Relaxed structures from a DFT study of SiH3(NMe2) adsorbed on amorphous SiO2 with 4.1 Si-CH3 per nm²

They can include metastable forms and reference structures, such as a clean host or a free molecule. Learned potentials proposed many of the starting structures, and made any amorphous part.

A slab (C8H33NO54Si30), relaxed in r2SCAN+rVV10 with the first 34 atoms held:
126
Lattice="12.0481 0 0 -0.1842 12.0409 0 0 0 32" pbc="T T F"
H 6.495 8.504 5
H 1.397 2.37 5.221
H 5.891 4.253 5.189
H 11.44 11.547 5.236
O 0.269 11.591 5.618
O 0.771 2.226 5.933
O 8.161 3.645 6.092
H 10.633 4.226 6.212
Si 6.606 3.958 6.436
Si 6.571 8.685 6.449
Si 0.771 0.764 6.654
O 7.192 10.182 6.744
H 2.94 4.14 6.884
Si 9.444 3.98 7.027
O 5.941 2.668 7.147
O 7.549 7.546 7.092
O 5.076 8.57 7.086
O 2.237 0.405 7.21
O 6.488 5.182 7.481
O 9.145 0.083 7.704
O 11.695 0.874 7.784
O 9.067 5.368 7.81
O 3.884 10.753 7.875
O 9.703 2.679 7.951
Si 7.654 6.183 7.968
Si 7.948 10.878 8
Si 3.326 0.06 8.346
Si 10.2 1.178 8.301
Si 4.285 9.267 8.312
O 8.806 9.659 8.647
O 2.967 8.441 8.835
O 6.863 11.426 9.101
O 5.329 9.28 9.562
O 2.308 11.819 9.685
Si 2.993 4.307 8.333
O 2.984 5.901 8.486
O 4.469 1.164 8.659
Si 5.354 2.519 8.667
O 4.36 3.743 8.985
O 1.767 3.632 9.156
O 7.33 6.456 9.527
Si 2.845 7.033 9.599
O 6.509 2.626 9.818
O 10.334 1.089 9.901
Si 9.224 9.486 10.204
O 1.417 6.824 10.346
O 10.704 10.048 10.437
O 11.703 3.283 10.583
O 4.143 7.032 10.586
Si 1.274 3.344 10.674
O 9.043 7.975 10.717
Si 7.105 11.456 10.71
O 9.013 3.143 10.822
Si 10.438 2.337 10.934
Si 4.981 8.399 10.917
Si 7.567 2.409 11.03
Si 7.704 7.088 10.963
Si 2.025 0.324 11.128
O 7.919 0.841 11.066
O 8.206 10.358 11.093
O 1.969 1.957 11.19
O 0.341 11.858 11.357
O 6.423 7.959 11.514
O 1.671 4.599 11.665
Si 11.458 10.611 11.748
O 5.885 11.215 11.742
Si 1.178 6.159 11.815
O 3.969 9.256 11.847
O 8.064 5.987 12.068
O 0.337 9.362 12.189
O 2.797 11.678 12.25
O 10.74 1.774 12.404
O 7.055 2.724 12.543
O 11.736 6.187 12.47
O 1.959 7.212 12.8
Si 3.384 10.316 12.928
O 10.416 11.195 12.863
H 3.903 2.758 13.232
H 10.414 4.314 13.197
H 8.929 3.452 13.289
Si 1.166 8.558 13.324
Si 6.003 11.183 13.402
Si 10.326 0.656 13.503
Si 8.57 5.843 13.621
H 7.113 9.062 13.698
H 8.319 10.336 13.711
O 8.766 0.971 13.848
C 9.482 4.244 13.76
O 6.223 0.663 13.928
Si 7.354 1.81 13.9
O 2.267 9.596 13.863
O 4.567 10.665 13.945
H 1.626 2.913 14.001
Si 11.318 6.66 14.017
O 9.725 6.968 13.988
C 7.317 10.076 14.042
Si 3.031 3.352 14.273
H 3.079 4.834 14.251
O 0.062 8.053 14.387
H 6.315 5.383 14.472
H 6.699 7.099 14.57
C 7.105 6.096 14.717
H 0.363 0.659 14.78
H 9.722 3.963 14.783
H 11.964 4.423 14.934
C 11.356 0.816 15.016
H 7.289 10.081 15.134
H 3.951 0.889 15.174
C 11.909 5.45 15.291
H 11.255 1.806 15.465
C 7.131 2.731 15.473
H 6.087 3.053 15.546
H 7.777 3.587 15.632
H 0.864 5.753 15.599
H 11.066 0.07 15.76
N 3.604 2.857 15.82
H 7.352 5.989 15.775
C 3.708 1.433 16.087
H 11.273 5.474 16.179
H 7.306 2.015 16.281
H 2.778 1.018 16.505
H 4.512 1.237 16.808
H 3.266 4.697 16.766
C 3.3 3.633 17.006
H 2.336 3.353 17.461
H 4.077 3.482 17.765

A slab (C8H33NO54Si30), relaxed in r2SCAN+rVV10 with the first 34 atoms held:
126
Lattice="12.0481 0 0 -0.1842 12.0409 0 0 0 32" pbc="T T F"
H 6.495 8.504 5
H 1.397 2.37 5.221
H 5.891 4.253 5.189
H 11.44 11.547 5.236
O 0.269 11.591 5.618
O 0.771 2.226 5.933
O 8.161 3.645 6.092
H 10.633 4.226 6.212
Si 6.606 3.958 6.436
Si 6.571 8.685 6.449
Si 0.771 0.764 6.654
O 7.192 10.182 6.744
H 2.94 4.14 6.884
Si 9.444 3.98 7.027
O 5.941 2.668 7.147
O 7.549 7.546 7.092
O 5.076 8.57 7.086
O 2.237 0.405 7.21
O 6.488 5.182 7.481
O 9.145 0.083 7.704
O 11.695 0.874 7.784
O 9.067 5.368 7.81
O 3.884 10.753 7.875
O 9.703 2.679 7.951
Si 7.654 6.183 7.968
Si 7.948 10.878 8
Si 3.326 0.06 8.346
Si 10.2 1.178 8.301
Si 4.285 9.267 8.312
O 8.806 9.659 8.647
O 2.967 8.441 8.835
O 6.863 11.426 9.101
O 5.329 9.28 9.562
O 2.308 11.819 9.685
Si 2.996 4.306 8.334
O 2.989 5.899 8.483
O 4.469 1.165 8.659
Si 5.356 2.518 8.667
O 4.364 3.743 8.986
O 1.775 3.629 9.165
O 7.329 6.456 9.526
Si 2.848 7.032 9.595
O 6.509 2.624 9.819
O 10.329 1.082 9.901
Si 9.224 9.483 10.203
O 1.417 6.825 10.334
O 10.705 10.041 10.434
O 11.703 3.268 10.574
O 4.144 7.031 10.586
Si 1.272 3.341 10.68
O 9.041 7.973 10.717
Si 7.105 11.453 10.711
O 9.014 3.138 10.824
Si 10.437 2.329 10.932
Si 4.981 8.399 10.917
Si 7.568 2.406 11.032
Si 7.703 7.085 10.964
Si 2.024 0.323 11.129
O 7.918 0.839 11.066
O 8.207 10.357 11.093
O 1.974 1.959 11.21
O 0.335 11.864 11.346
O 6.423 7.958 11.514
O 1.64 4.602 11.672
Si 11.463 10.609 11.74
O 5.885 11.212 11.743
Si 1.155 6.164 11.798
O 3.969 9.253 11.849
O 8.06 5.983 12.068
O 0.356 9.368 12.176
O 2.788 11.669 12.251
O 10.742 1.767 12.403
O 11.702 6.222 12.421
O 7.054 2.719 12.545
O 1.943 7.197 12.8
Si 3.379 10.309 12.933
O 10.422 11.187 12.86
H 10.402 4.317 13.164
H 8.936 3.43 13.299
Si 1.161 8.554 13.32
Si 5.999 11.181 13.404
Si 10.328 0.646 13.499
H 3.761 2.441 13.555
Si 8.56 5.827 13.623
C 9.486 4.236 13.75
H 7.096 9.055 13.722
H 8.312 10.321 13.704
O 8.767 0.953 13.84
H 3.241 4.112 13.828
O 6.219 0.662 13.926
Si 7.361 1.801 13.901
O 2.268 9.581 13.867
O 4.562 10.666 13.946
Si 11.31 6.659 13.986
O 9.715 6.95 14
C 7.312 10.073 14.047
H 2.111 2.773 14.105
C 3.162 3.091 14.204
O 0.039 8.058 14.368
H 6.308 5.349 14.462
H 6.676 7.068 14.569
C 7.09 6.067 14.714
H 0.371 0.671 14.76
H 9.754 3.968 14.77
H -0.027 4.404 14.804
C 11.364 0.815 15.007
H 7.292 10.094 15.14
C -0.071 5.42 15.192
H 4.192 0.988 15.448
H 0.945 5.729 15.447
H 11.253 1.802 15.461
C 7.15 2.719 15.474
H 6.116 3.075 15.529
N 3.643 3.01 15.57
H 7.821 3.552 15.648
H 11.095 0.064 15.752
H 7.331 5.957 15.773
H 3.681 5.58 15.87
C 3.622 1.656 16.099
H 11.405 5.408 16.123
H 2.599 1.257 16.183
H 7.285 1.994 16.281
Si 3.516 4.332 16.657
H 4.075 1.629 17.093
H 2.223 4.422 17.403
H 4.588 4.203 17.678

A slab (C8H33NO54Si30), relaxed in r2SCAN+rVV10 with the first 34 atoms held:
126
Lattice="12.0481 0 0 -0.1842 12.0409 0 0 0 32" pbc="T T F"
H 6.495 8.504 5
H 1.397 2.37 5.221
H 5.891 4.253 5.189
H 11.44 11.547 5.236
O 0.269 11.591 5.618
O 0.771 2.226 5.933
O 8.161 3.645 6.092
H 10.633 4.226 6.212
Si 6.606 3.958 6.436
Si 6.571 8.685 6.449
Si 0.771 0.764 6.654
O 7.192 10.182 6.744
H 2.94 4.14 6.884
Si 9.444 3.98 7.027
O 5.941 2.668 7.147
O 7.549 7.546 7.092
O 5.076 8.57 7.086
O 2.237 0.405 7.21
O 6.488 5.182 7.481
O 9.145 0.083 7.704
O 11.695 0.874 7.784
O 9.067 5.368 7.81
O 3.884 10.753 7.875
O 9.703 2.679 7.951
Si 7.654 6.183 7.968
Si 7.948 10.878 8
Si 3.326 0.06 8.346
Si 10.2 1.178 8.301
Si 4.285 9.267 8.312
O 8.806 9.659 8.647
O 2.967 8.441 8.835
O 6.863 11.426 9.101
O 5.329 9.28 9.562
O 2.308 11.819 9.685
Si 2.998 4.311 8.334
O 3.004 5.905 8.48
O 4.471 1.163 8.659
Si 5.357 2.517 8.668
O 4.362 3.74 8.987
O 1.769 3.65 9.164
O 7.327 6.457 9.527
Si 2.846 7.032 9.596
O 6.511 2.625 9.819
O 10.34 1.091 9.901
Si 9.221 9.484 10.204
O 1.413 6.809 10.331
O 10.702 10.045 10.434
O 11.705 3.29 10.584
O 4.135 7.038 10.596
Si 1.276 3.352 10.68
O 9.039 7.973 10.717
Si 7.107 11.458 10.711
O 9.02 3.142 10.819
Si 10.445 2.338 10.934
Si 4.977 8.406 10.919
Si 7.574 2.408 11.029
Si 7.699 7.089 10.964
Si 2.022 0.327 11.124
O 7.928 0.842 11.06
O 8.203 10.356 11.093
O 1.965 1.959 11.183
O 0.339 11.857 11.351
O 6.418 7.96 11.515
O 1.669 4.601 11.68
Si 11.457 10.611 11.743
O 5.888 11.227 11.748
Si 1.178 6.162 11.808
O 3.971 9.271 11.846
O 8.055 5.989 12.071
O 0.334 9.362 12.186
O 2.794 11.692 12.253
O 10.753 1.771 12.403
O 7.068 2.724 12.544
O 11.743 6.192 12.476
O 1.966 7.229 12.773
Si 3.386 10.329 12.931
O 10.417 11.192 12.859
H 4.02 2.556 13.044
H 8.947 3.473 13.243
H 10.44 4.326 13.159
Si 1.172 8.565 13.316
Si 6.006 11.192 13.409
Si 10.337 0.653 13.501
H 3.886 5.178 13.542
Si 8.589 5.847 13.615
C 9.512 4.251 13.725
H 7.101 9.062 13.711
H 8.317 10.327 13.71
O 8.778 0.968 13.842
O 6.238 0.669 13.939
Si 7.373 1.812 13.902
O 2.269 9.602 13.859
O 4.569 10.676 13.946
Si 11.317 6.668 14.019
O 9.729 6.993 13.966
C 7.315 10.077 14.047
H 1.839 2.515 14.07
Si 3.312 2.538 14.344
O 0.083 8.047 14.389
H 6.389 5.314 14.544
C 3.616 5.224 14.6
H 6.695 7.051 14.582
H 9.756 3.943 14.739
H 2.577 5.57 14.667
C 7.149 6.071 14.744
H 0.357 0.603 14.814
H 0.07 4.476 14.909
C 11.352 0.799 15.025
H 4.244 5.984 15.076
H 7.291 10.089 15.139
H 3.642 1.344 15.157
N 3.814 3.931 15.235
C 11.844 5.449 15.318
H 11.276 1.797 15.461
C 7.171 2.738 15.474
H 6.172 3.184 15.498
H 7.904 3.512 15.676
H 11.019 0.074 15.771
H 0.663 5.856 15.84
H 7.435 6.002 15.795
H 11.06 5.295 16.062
H 7.222 1.998 16.278
C 3.607 3.981 16.671
H 2.591 4.304 16.946
H 3.783 2.999 17.113
H 4.311 4.689 17.125

A slab (C8H33NO54Si30), relaxed in r2SCAN+rVV10 with the first 34 atoms held:
126
Lattice="12.0481 0 0 -0.1842 12.0409 0 0 0 32" pbc="T T F"
H 6.495 8.504 5
H 1.397 2.37 5.221
H 5.891 4.253 5.189
H 11.44 11.547 5.236
O 0.269 11.591 5.618
O 0.771 2.226 5.933
O 8.161 3.645 6.092
H 10.633 4.226 6.212
Si 6.606 3.958 6.436
Si 6.571 8.685 6.449
Si 0.771 0.764 6.654
O 7.192 10.182 6.744
H 2.94 4.14 6.884
Si 9.444 3.98 7.027
O 5.941 2.668 7.147
O 7.549 7.546 7.092
O 5.076 8.57 7.086
O 2.237 0.405 7.21
O 6.488 5.182 7.481
O 9.145 0.083 7.704
O 11.695 0.874 7.784
O 9.067 5.368 7.81
O 3.884 10.753 7.875
O 9.703 2.679 7.951
Si 7.654 6.183 7.968
Si 7.948 10.878 8
Si 3.326 0.06 8.346
Si 10.2 1.178 8.301
Si 4.285 9.267 8.312
O 8.806 9.659 8.647
O 2.967 8.441 8.835
O 6.863 11.426 9.101
O 5.329 9.28 9.562
O 2.308 11.819 9.685
Si 2.991 4.302 8.335
O 2.969 5.894 8.494
O 4.468 1.166 8.659
Si 5.355 2.519 8.666
O 4.363 3.745 8.987
O 1.772 3.611 9.157
O 7.332 6.451 9.53
Si 2.839 7.035 9.601
O 6.513 2.624 9.813
O 10.337 1.085 9.902
Si 9.226 9.484 10.203
O 1.411 6.84 10.351
O 10.707 10.045 10.437
O 11.713 3.264 10.59
O 4.142 7.029 10.584
Si 1.282 3.337 10.68
O 9.043 7.972 10.715
Si 7.108 11.454 10.71
O 9.023 3.142 10.815
Si 10.442 2.328 10.939
Si 4.98 8.399 10.915
Si 7.579 2.406 11.019
Si 7.702 7.089 10.965
Si 2.032 0.322 11.132
O 7.929 0.839 11.06
O 8.205 10.354 11.092
O 1.993 1.959 11.209
O 0.343 11.865 11.363
O 6.422 7.962 11.511
O 1.666 4.607 11.649
Si 11.46 10.614 11.747
O 5.886 11.223 11.741
Si 1.179 6.161 11.816
O 3.972 9.25 11.849
O 8.046 6.002 12.09
O 0.345 9.368 12.19
O 2.81 11.666 12.237
O 10.726 1.77 12.416
O 7.063 2.725 12.528
O 11.746 6.186 12.486
H 4.022 3.354 12.683
O 1.969 7.211 12.801
H 4.01 5.115 12.858
Si 3.395 10.315 12.931
O 10.406 11.195 12.853
H 10.404 4.319 13.24
H 8.882 3.517 13.283
Si 1.18 8.564 13.322
C 4.221 4.173 13.378
Si 6.003 11.196 13.403
Si 10.311 0.648 13.509
H 5.291 4.15 13.601
Si 8.585 5.898 13.636
H 7.127 9.089 13.682
H 8.33 10.363 13.71
C 9.459 4.277 13.782
O 6.205 0.679 13.919
O 8.753 0.98 13.857
Si 7.343 1.817 13.892
H 1.056 2.913 13.897
O 2.279 9.596 13.865
O 4.579 10.656 13.945
Si 11.326 6.684 14.023
O 9.744 7.027 13.953
C 7.328 10.1 14.037
H 2.882 1.463 14.378
O 0.085 8.065 14.394
N 3.423 4.029 14.582
H 6.358 5.541 14.626
Si 2.278 2.771 14.745
H 6.815 7.238 14.66
H 0.31 0.525 14.847
H 9.663 3.969 14.805
C 7.189 6.222 14.797
C 11.309 0.756 15.047
H 11.81 4.451 15.055
H 3.311 6.086 15.066
H 7.296 10.093 15.129
C 11.861 5.498 15.337
C 7.083 2.761 15.45
H 11.253 1.746 15.501
H 6.023 3.023 15.515
C 3.572 5.12 15.521
H 7.673 3.659 15.587
H 0.848 5.733 15.59
H 10.947 0.025 15.773
H 7.507 6.124 15.837
H 4.605 5.197 15.882
H 1.835 2.764 16.163
H 11.267 5.646 16.243
H 7.294 2.079 16.278
H 2.933 4.964 16.391
